Crystal record: Pb8Bi4I3Br (R-3m)

This crystal was derived from Sr2BiI (R-3m; itself a constructed crystal) by replacing Sr by Pb, then replacing 25% of the I by Br in an ordered pattern.

We optimised the atoms and lattice with plane-wave r2SCAN in VASP, keeping the symmetry. For comparison we relaxed it with PBEsol (VASP) and the machine-learned potential PET-MAD-S 1.6.

Computing times, on virtual CPUs of a shared AMD EPYC server
Method | k-points | One run
r2SCAN (VASP) | 4×4×4 | 3.7 min on 12 CPUs
PBEsol (VASP) | 4×4×4 | 2.9 min on 6 CPUs
HSE06 (VASP) | 4×4×4 | 44 min on 16 CPUs
PET-MAD-S 1.6 | n/a | under 1 s on 1 CPU
One run is the wall time to compute the 16-atom cell from scratch, at fixed geometry with those k-points, plus any analysis of its bands, orbitals and charges, which differs between methods. HSE06 (VASP) takes its exact exchange from every second k-point along each axis.

The formation energy's elemental references include the Br2 molecule and the I2 molecule. The density of states is a broadened average over interpolated bands, and can be 20% or more from the value at the Fermi level itself.

Property | r2SCAN | PBEsol | PET-MAD-S 1.6
Formation energy (eV/atom) | −0.363 | −0.276 | −0.351
Volume per atom (Å³) | 37.07 | 35.27 | 37.73
Bulk modulus (GPa) | n/a | n/a | 31
Density of states within 0.4 eV of E_F (states/eV per atom) | 0.06 | 0.09 | n/a

It has no band gap in r2SCAN, and the states at the Fermi level are mainly Pb p and Bi p.

At 0 K, PET-MAD-S 1.6 finds a vibration that is very soft or unstable. Its r2SCAN energy of mixing from Pb2BiI and Pb2BiBr in the R-3m structure is +3 meV/atom.

The crystal is trigonal (R-3m). Its primitive cell in extended XYZ format, in Å:
16
Lattice="0 5.4303 7.7413 -4.7028 -2.7152 7.7413 4.7028 -2.7152 7.7413" pbc="T T T"
Pb -2.351 1.388 13.783
Pb 2.351 1.358 13.806
Pb 0.026 -2.73 13.783
Pb -0.026 -0.015 6.041
Pb 0.026 0.015 17.182
Pb -0.026 2.73 9.441
Pb -2.351 -1.358 9.418
Pb 2.351 -1.388 9.441
Br -2.351 -1.358 3.871
I 2.351 -1.358 3.871
I 0 0 11.612
I 0 2.715 3.871
Bi 0 0 0
Bi 0 -2.715 7.741
Bi 2.351 1.358 7.741
Bi -2.351 1.358 7.741